Relaxed structures from a DFT study of the reaction MoCl5 → MoCl4* + Cl* (dissociative adsorption) on bare Re(0001)

They can include metastable forms and reference structures, such as a clean host or a free molecule. Learned potentials proposed many of the starting structures, and made any amorphous part.

A slab (Re64), relaxed in r2SCAN+rVV10 with the first 32 atoms held:
64
Lattice="11.006 0 0 -5.503 9.5315 0 0 0 25" pbc="T T F"
Re 0 1.589 6
Re 2.752 1.589 6
Re 5.503 1.589 6
Re 8.255 1.589 6
Re -1.376 3.971 6
Re 1.376 3.971 6
Re 4.127 3.971 6
Re 6.879 3.971 6
Re -2.752 6.354 6
Re 0 6.354 6
Re 2.752 6.354 6
Re 5.503 6.354 6
Re -4.127 8.737 6
Re -1.376 8.737 6
Re 1.376 8.737 6
Re 4.127 8.737 6
Re 1.376 0.794 8.226
Re 4.127 0.794 8.226
Re 6.879 0.794 8.226
Re 9.63 0.794 8.226
Re 0 3.177 8.226
Re 2.752 3.177 8.226
Re 5.503 3.177 8.226
Re 8.255 3.177 8.226
Re -1.376 5.56 8.226
Re 1.376 5.56 8.226
Re 4.127 5.56 8.226
Re 6.879 5.56 8.226
Re -2.752 7.943 8.226
Re 0 7.943 8.226
Re 2.752 7.943 8.226
Re 5.503 7.943 8.226
Re 0 1.589 10.519
Re 2.752 1.589 10.519
Re 5.504 1.588 10.519
Re 8.255 1.588 10.519
Re -1.376 3.97 10.519
Re 1.376 3.972 10.519
Re 4.127 3.971 10.52
Re 6.879 3.971 10.519
Re -2.751 6.354 10.519
Re 0 6.354 10.518
Re 2.751 6.354 10.519
Re 5.503 6.354 10.519
Re -4.128 8.737 10.519
Re -1.376 8.737 10.518
Re 1.376 8.738 10.519
Re 4.127 8.737 10.519
Re 1.376 0.794 12.609
Re 4.127 0.794 12.608
Re 6.879 0.794 12.61
Re 9.63 0.794 12.609
Re 0.001 3.177 12.61
Re 2.752 3.176 12.61
Re 5.503 3.176 12.609
Re 8.255 3.176 12.61
Re -1.376 5.56 12.608
Re 1.376 5.559 12.61
Re 4.128 5.56 12.61
Re 6.879 5.559 12.609
Re -2.751 7.942 12.609
Re 0 7.942 12.608
Re 2.752 7.943 12.609
Re 5.503 7.942 12.61

A slab (Cl5MoRe64, net moment 1.1 μB), relaxed in r2SCAN+rVV10 with the first 32 atoms held:
70
Lattice="11.006 0 0 -5.503 9.5315 0 0 0 25" pbc="T T F"
Re 0 1.589 6
Re 2.752 1.589 6
Re 5.503 1.589 6
Re 8.255 1.589 6
Re -1.376 3.971 6
Re 1.376 3.971 6
Re 4.127 3.971 6
Re 6.879 3.971 6
Re -2.752 6.354 6
Re 0 6.354 6
Re 2.752 6.354 6
Re 5.503 6.354 6
Re -4.127 8.737 6
Re -1.376 8.737 6
Re 1.376 8.737 6
Re 4.127 8.737 6
Re 1.376 0.794 8.226
Re 4.127 0.794 8.226
Re 6.879 0.794 8.226
Re 9.63 0.794 8.226
Re 0 3.177 8.226
Re 2.752 3.177 8.226
Re 5.503 3.177 8.226
Re 8.255 3.177 8.226
Re -1.376 5.56 8.226
Re 1.376 5.56 8.226
Re 4.127 5.56 8.226
Re 6.879 5.56 8.226
Re -2.752 7.943 8.226
Re 0 7.943 8.226
Re 2.752 7.943 8.226
Re 5.503 7.943 8.226
Re -0.002 1.597 10.509
Re 2.757 1.583 10.53
Re 5.493 1.579 10.522
Re 8.255 1.596 10.502
Re -1.37 3.982 10.531
Re 1.38 3.971 10.513
Re 4.125 3.965 10.511
Re 6.87 3.975 10.519
Re -2.734 6.322 10.527
Re 2.749 6.346 10.499
Re 0.003 6.359 10.544
Re 5.501 6.353 10.517
Re 4.124 8.74 10.511
Re -4.15 8.753 10.486
Re -1.353 8.738 10.565
Re 1.388 8.742 10.551
Re -2.818 7.946 12.536
Re 1.37 0.812 12.605
Re 6.893 0.825 12.617
Re 9.642 0.818 12.585
Re 0.001 3.189 12.595
Re 2.757 3.184 12.594
Re 5.504 3.174 12.585
Re 8.259 3.155 12.573
Re 1.373 5.537 12.597
Re 6.873 5.534 12.648
Re 4.136 5.551 12.584
Re 2.828 7.895 12.613
Re 5.478 7.925 12.631
Re 4.125 0.82 12.706
Re -1.389 5.558 12.715
Re -0.01 7.892 12.77
Cl 1.597 8.776 14.514
Cl -4.127 8.694 14.671
Cl -2.736 5.528 14.845
Mo -1.638 7.836 14.776
Cl 4.211 0.637 15.24
Cl -0.372 6.997 16.523

A slab (Cl5MoRe64), relaxed in r2SCAN+rVV10 with the first 32 atoms held:
70
Lattice="11.006 0 0 -5.503 9.5315 0 0 0 25" pbc="T T F"
Re 0 1.589 6
Re 2.752 1.589 6
Re 5.503 1.589 6
Re 8.255 1.589 6
Re -1.376 3.971 6
Re 1.376 3.971 6
Re 4.127 3.971 6
Re 6.879 3.971 6
Re -2.752 6.354 6
Re 0 6.354 6
Re 2.752 6.354 6
Re 5.503 6.354 6
Re -4.127 8.737 6
Re -1.376 8.737 6
Re 1.376 8.737 6
Re 4.127 8.737 6
Re 1.376 0.794 8.226
Re 4.127 0.794 8.226
Re 6.879 0.794 8.226
Re 9.63 0.794 8.226
Re 0 3.177 8.226
Re 2.752 3.177 8.226
Re 5.503 3.177 8.226
Re 8.255 3.177 8.226
Re -1.376 5.56 8.226
Re 1.376 5.56 8.226
Re 4.127 5.56 8.226
Re 6.879 5.56 8.226
Re -2.752 7.943 8.226
Re 0 7.943 8.226
Re 2.752 7.943 8.226
Re 5.503 7.943 8.226
Re 0.001 1.588 10.508
Re 2.733 1.596 10.512
Re 5.522 1.579 10.484
Re 8.265 1.589 10.549
Re -1.376 3.97 10.513
Re 1.381 3.973 10.527
Re 4.123 3.959 10.52
Re 6.879 3.965 10.499
Re -2.749 6.342 10.547
Re -0.007 6.335 10.494
Re 5.504 6.349 10.524
Re 2.742 6.351 10.508
Re -4.126 8.743 10.525
Re -1.381 8.734 10.541
Re 4.124 8.742 10.526
Re 1.382 8.762 10.53
Re 1.369 0.795 12.578
Re 4.195 0.821 12.649
Re -0.022 3.162 12.591
Re 2.756 3.204 12.629
Re 5.535 3.199 12.582
Re 8.255 3.211 12.592
Re -1.362 5.566 12.593
Re 1.39 5.558 12.599
Re 4.09 5.55 12.574
Re 6.858 5.552 12.633
Re 0.023 7.932 12.639
Re 5.52 7.916 12.587
Re 2.784 7.952 12.627
Re 6.882 0.788 12.671
Re 9.628 0.792 12.651
Re -2.797 7.929 12.826
Mo -1.319 8.783 14.63
Cl 2.811 9.518 14.636
Cl 2.799 1.491 14.682
Cl 6.773 7.052 14.673
Cl -0.127 6.539 14.785
Cl -1.474 8.798 16.962

A slab (Cl5MoRe64, net moment 1.3 μB), relaxed in r2SCAN+rVV10 with the first 32 atoms held:
70
Lattice="11.006 0 0 -5.503 9.5315 0 0 0 25" pbc="T T F"
Re 0 1.589 6
Re 2.752 1.589 6
Re 5.503 1.589 6
Re 8.255 1.589 6
Re -1.376 3.971 6
Re 1.376 3.971 6
Re 4.127 3.971 6
Re 6.879 3.971 6
Re -2.752 6.354 6
Re 0 6.354 6
Re 2.752 6.354 6
Re 5.503 6.354 6
Re -4.127 8.737 6
Re -1.376 8.737 6
Re 1.376 8.737 6
Re 4.127 8.737 6
Re 1.376 0.794 8.226
Re 4.127 0.794 8.226
Re 6.879 0.794 8.226
Re 9.63 0.794 8.226
Re 0 3.177 8.226
Re 2.752 3.177 8.226
Re 5.503 3.177 8.226
Re 8.255 3.177 8.226
Re -1.376 5.56 8.226
Re 1.376 5.56 8.226
Re 4.127 5.56 8.226
Re 6.879 5.56 8.226
Re -2.752 7.943 8.226
Re 0 7.943 8.226
Re 2.752 7.943 8.226
Re 5.503 7.943 8.226
Re -0.006 1.589 10.514
Re 2.734 1.597 10.496
Re 5.51 1.596 10.541
Re 8.243 1.588 10.51
Re -1.375 3.974 10.497
Re 1.374 3.972 10.51
Re 4.144 3.963 10.524
Re 6.875 3.976 10.514
Re -2.76 6.344 10.505
Re -0.002 6.366 10.534
Re 2.754 6.351 10.511
Re 5.5 6.355 10.521
Re -4.124 8.733 10.534
Re 1.361 8.737 10.543
Re 4.128 8.736 10.509
Re -1.364 8.717 10.55
Re 1.386 0.801 12.616
Re 4.098 0.757 12.611
Re 9.654 0.798 12.576
Re -0.001 3.184 12.607
Re 2.749 3.192 12.578
Re 8.247 3.188 12.571
Re 1.378 5.544 12.589
Re -1.389 5.56 12.583
Re 4.125 5.56 12.595
Re 6.872 5.565 12.593
Re -2.782 7.938 12.628
Re 2.775 7.919 12.579
Re 5.486 7.933 12.598
Re 6.942 0.758 12.704
Re 5.483 3.184 12.694
Re 0.031 7.899 12.749
Cl -2.725 9.494 14.731
Mo 5.338 0.465 14.891
Cl 7.712 0.753 15.07
Cl 5.071 2.943 15.088
Cl 0.076 7.614 15.165
Cl 5.008 0.583 17.223

A slab (Cl5MoRe64, net moment 1.6 μB), relaxed in r2SCAN+rVV10 with the first 32 atoms held:
70
Lattice="11.006 0 0 -5.503 9.5315 0 0 0 25" pbc="T T F"
Re 0 1.589 6
Re 2.752 1.589 6
Re 5.503 1.589 6
Re 8.254 1.589 6
Re -1.376 3.971 6
Re 1.376 3.971 6
Re 4.127 3.971 6
Re 6.879 3.971 6
Re -2.752 6.354 6
Re 0 6.354 6
Re 2.752 6.354 6
Re 5.503 6.354 6
Re -4.127 8.737 6
Re -1.376 8.737 6
Re 1.376 8.737 6
Re 4.127 8.737 6
Re 1.376 0.794 8.226
Re 4.127 0.794 8.226
Re 6.879 0.794 8.226
Re 9.63 0.794 8.226
Re 0 3.177 8.226
Re 2.752 3.177 8.226
Re 5.503 3.177 8.226
Re 8.254 3.177 8.226
Re -1.376 5.56 8.226
Re 1.376 5.56 8.226
Re 4.127 5.56 8.226
Re 6.879 5.56 8.226
Re -2.752 7.943 8.226
Re 0 7.943 8.226
Re 2.752 7.943 8.226
Re 5.503 7.943 8.226
Re -0.003 1.587 10.518
Re 2.724 1.616 10.503
Re 8.244 1.582 10.524
Re -1.379 3.972 10.506
Re 1.37 3.976 10.511
Re 4.137 3.965 10.533
Re 6.868 3.969 10.525
Re -2.755 6.359 10.526
Re 0.001 6.352 10.514
Re 2.758 6.358 10.511
Re 5.505 6.356 10.516
Re -4.125 8.74 10.536
Re -1.361 8.705 10.517
Re 1.376 8.745 10.532
Re 4.131 8.734 10.512
Re 5.51 1.591 10.553
Re 4.087 0.79 12.536
Re 9.667 0.788 12.575
Re -0.022 3.19 12.603
Re 2.734 3.216 12.612
Re 8.244 3.166 12.579
Re -1.377 5.531 12.595
Re 1.373 5.559 12.586
Re 4.123 5.569 12.591
Re 6.885 5.584 12.585
Re 0.003 7.914 12.627
Re 2.761 7.923 12.591
Re 5.533 7.955 12.592
Re 1.358 0.79 12.66
Re 6.934 0.758 12.745
Re 5.515 3.214 12.732
Re -2.737 7.929 12.679
Cl 2.624 1.76 14.706
Cl -1.222 8.183 14.811
Mo 5.148 1.139 14.877
Cl 7.454 0.578 15.145
Cl 5.619 3.459 15.175
Cl 4.737 0.87 17.178

A slab (Cl5MoRe64, net moment 1.2 μB), relaxed in r2SCAN+rVV10 with the first 32 atoms held:
70
Lattice="11.006 0 0 -5.503 9.5315 0 0 0 25" pbc="T T F"
Re 0 1.589 6
Re 2.752 1.589 6
Re 5.503 1.589 6
Re 8.255 1.589 6
Re -1.376 3.971 6
Re 1.376 3.971 6
Re 4.127 3.971 6
Re 6.879 3.971 6
Re -2.752 6.354 6
Re 0 6.354 6
Re 2.752 6.354 6
Re 5.503 6.354 6
Re -4.127 8.737 6
Re -1.376 8.737 6
Re 1.376 8.737 6
Re 4.127 8.737 6
Re 1.376 0.794 8.226
Re 4.127 0.794 8.226
Re 6.879 0.794 8.226
Re 9.63 0.794 8.226
Re 0 3.177 8.226
Re 2.752 3.177 8.226
Re 5.503 3.177 8.226
Re 8.255 3.177 8.226
Re -1.376 5.56 8.226
Re 1.376 5.56 8.226
Re 4.127 5.56 8.226
Re 6.879 5.56 8.226
Re -2.752 7.943 8.226
Re 0 7.943 8.226
Re 2.752 7.943 8.226
Re 5.503 7.943 8.226
Re 0.026 1.576 10.53
Re 2.732 1.582 10.531
Re 5.51 1.582 10.535
Re 8.256 1.592 10.516
Re -1.378 3.978 10.479
Re 1.381 3.982 10.549
Re 4.126 3.975 10.489
Re 6.882 3.971 10.513
Re 0.016 6.347 10.51
Re 2.747 6.348 10.516
Re -2.756 6.359 10.505
Re 5.504 6.358 10.514
Re -4.132 8.744 10.53
Re -1.371 8.733 10.527
Re 4.126 8.733 10.506
Re 1.373 8.739 10.551
Re 4.157 0.765 12.593
Re 9.601 0.758 12.573
Re 5.523 3.209 12.563
Re 8.253 3.171 12.603
Re -1.375 5.58 12.556
Re 4.132 5.564 12.571
Re 6.886 5.571 12.609
Re -2.775 7.929 12.582
Re 2.774 7.924 12.586
Re 5.497 7.937 12.597
Re -0.014 7.953 12.634
Re 1.383 0.761 12.722
Re 6.871 0.786 12.664
Re -0.079 3.141 12.651
Re 2.835 3.139 12.692
Re 1.365 5.592 12.697
Cl 0.026 9.497 14.638
Mo 1.32 3.131 14.745
Cl -1.172 3.002 14.966
Cl 3.748 3.252 15.056
Cl 1.238 5.479 15.236
Cl 1.37 0.781 15.256

A slab (Cl5MoRe64, net moment 0.7 μB), relaxed in r2SCAN+rVV10 with the first 32 atoms held:
70
Lattice="11.006 0 0 -5.503 9.5315 0 0 0 25" pbc="T T F"
Re 0 1.589 6
Re 2.752 1.589 6
Re 5.503 1.589 6
Re 8.255 1.589 6
Re -1.376 3.971 6
Re 1.376 3.971 6
Re 4.127 3.971 6
Re 6.879 3.971 6
Re -2.752 6.354 6
Re 0 6.354 6
Re 2.752 6.354 6
Re 5.503 6.354 6
Re -4.127 8.737 6
Re -1.376 8.737 6
Re 1.376 8.737 6
Re 4.127 8.737 6
Re 1.376 0.794 8.226
Re 4.127 0.794 8.226
Re 6.879 0.794 8.226
Re 9.63 0.794 8.226
Re 0 3.177 8.226
Re 2.752 3.177 8.226
Re 5.503 3.177 8.226
Re 8.255 3.177 8.226
Re -1.376 5.56 8.226
Re 1.376 5.56 8.226
Re 4.127 5.56 8.226
Re 6.879 5.56 8.226
Re -2.752 7.943 8.226
Re 0 7.943 8.226
Re 2.752 7.943 8.226
Re 5.503 7.943 8.226
Re 0.003 1.59 10.515
Re 5.492 1.581 10.51
Re 8.264 1.593 10.528
Re -1.383 3.976 10.52
Re 1.376 3.968 10.515
Re 4.126 3.967 10.514
Re 6.878 3.971 10.526
Re 0.001 6.343 10.528
Re -2.751 6.356 10.526
Re 2.746 6.357 10.51
Re 5.506 6.352 10.508
Re -4.124 8.74 10.514
Re 4.122 8.74 10.51
Re -1.374 8.751 10.51
Re 2.743 1.594 10.56
Re 1.377 8.736 10.576
Re 1.327 0.771 12.647
Re 4.174 0.767 12.626
Re 9.647 0.794 12.59
Re -0.018 3.187 12.589
Re 2.747 3.231 12.647
Re 5.508 3.202 12.592
Re 8.249 3.205 12.619
Re 1.385 5.545 12.59
Re 4.14 5.539 12.573
Re -1.403 5.551 12.619
Re 6.87 5.565 12.601
Re -2.77 7.927 12.592
Re 5.527 7.942 12.573
Re 6.825 0.807 12.723
Re 2.832 7.896 12.662
Re -0.038 7.984 12.722
Cl 2.736 1.598 14.512
Cl 8.171 1.473 14.725
Cl 0.058 6.482 14.722
Mo 1.102 8.895 14.788
Cl 3.124 7.728 15.17
Cl 5.269 0.132 16.494

A slab (Cl5MoRe64, net moment 1.2 μB), relaxed in r2SCAN+rVV10 with the first 32 atoms held:
70
Lattice="11.006 0 0 -5.503 9.5315 0 0 0 25" pbc="T T F"
Re 0 1.589 6
Re 2.752 1.589 6
Re 5.503 1.589 6
Re 8.254 1.589 6
Re -1.376 3.971 6
Re 1.376 3.971 6
Re 4.127 3.971 6
Re 6.879 3.971 6
Re -2.752 6.354 6
Re 0 6.354 6
Re 2.752 6.354 6
Re 5.503 6.354 6
Re -4.127 8.737 6
Re -1.376 8.737 6
Re 1.376 8.737 6
Re 4.127 8.737 6
Re 1.376 0.794 8.226
Re 4.127 0.794 8.226
Re 6.879 0.794 8.226
Re 9.63 0.794 8.226
Re 0 3.177 8.226
Re 2.752 3.177 8.226
Re 5.503 3.177 8.226
Re 8.254 3.177 8.226
Re -1.376 5.56 8.226
Re 1.376 5.56 8.226
Re 4.127 5.56 8.226
Re 6.879 5.56 8.226
Re -2.752 7.943 8.226
Re 0 7.943 8.226
Re 2.752 7.943 8.226
Re 5.503 7.943 8.226
Re 0.029 1.572 10.511
Re 2.737 1.583 10.55
Re 5.503 1.581 10.513
Re 8.254 1.591 10.521
Re -1.399 3.979 10.489
Re 1.381 3.977 10.547
Re 4.118 3.974 10.502
Re 6.875 3.965 10.517
Re 0.009 6.347 10.517
Re 2.747 6.349 10.522
Re -2.754 6.363 10.513
Re 5.502 6.357 10.505
Re -4.124 8.739 10.539
Re 1.375 8.734 10.519
Re 4.124 8.736 10.504
Re -1.373 8.732 10.558
Re 4.144 0.805 12.613
Re 6.899 0.804 12.597
Re 9.619 0.754 12.573
Re -0.042 3.155 12.61
Re 5.535 3.179 12.563
Re -1.389 5.541 12.561
Re 4.137 5.564 12.577
Re 6.878 5.574 12.599
Re -2.788 7.92 12.646
Re 0.036 7.921 12.631
Re 5.5 7.933 12.591
Re 2.748 7.951 12.587
Re 1.339 0.784 12.706
Re 2.829 3.139 12.712
Re 8.249 3.161 12.651
Re 1.376 5.604 12.688
Cl -1.34 8.707 14.562
Mo 1.24 3.229 14.744
Cl -1.298 3.542 14.863
Cl 3.646 3.103 15.092
Cl 1.355 5.567 15.233
Cl 1.099 0.882 15.263
